Relaxed surfaces of Ge2S3 (P21/c)

Miller indices refer to the conventional cell with roughly a = 7.3 Å, b = 10.8 Å, c = 6.8 Å, beta = 107.0°. A slab's termination, or an adsorbate's site, needn't be the most stable one. Unless it was free, the lattice is the bulk crystal's, which may come from another functional.

A (100) slab (16 Ge and 24 S atoms), relaxed in r2SCAN:
40
Lattice="6.7718 0 0 0 10.9021 0 0 0 27.9343" pbc="T T F"
S 0.277 8.112 6.951
S 3.663 8.241 6.951
Ge 1.982 7.935 8.371
Ge 5.368 8.419 8.371
S 2.016 5.79 9.024
S 5.402 10.564 9.024
Ge 2.995 0.377 9.62
Ge 6.381 5.074 9.62
S 5.425 7.196 10.192
S 2.04 9.157 10.192
S 0.317 1.74 10.758
S 3.703 3.711 10.758
Ge 2.73 5.834 11.329
Ge 6.116 10.519 11.329
S 3.7 0.335 11.923
S 0.314 5.116 11.923
Ge 3.753 2.479 12.57
Ge 0.367 2.972 12.57
S 4.811 8.068 13.943
S 1.425 8.285 13.943
S 5.466 2.617 13.991
S 2.08 2.834 13.991
Ge 6.525 7.93 15.365
Ge 3.139 8.423 15.365
S 6.578 5.786 16.011
S 3.192 10.567 16.011
Ge 0.776 0.383 16.605
Ge 4.162 5.068 16.605
S 3.189 7.191 17.177
S 6.575 9.162 17.177
S 4.852 1.745 17.742
S 1.466 3.706 17.742
Ge 0.511 5.828 18.314
Ge 3.897 10.526 18.314
S 1.489 0.338 18.91
S 4.875 5.113 18.91
Ge 1.524 2.484 19.563
Ge 4.91 2.967 19.563
S 3.228 2.661 20.983
S 6.614 2.79 20.983
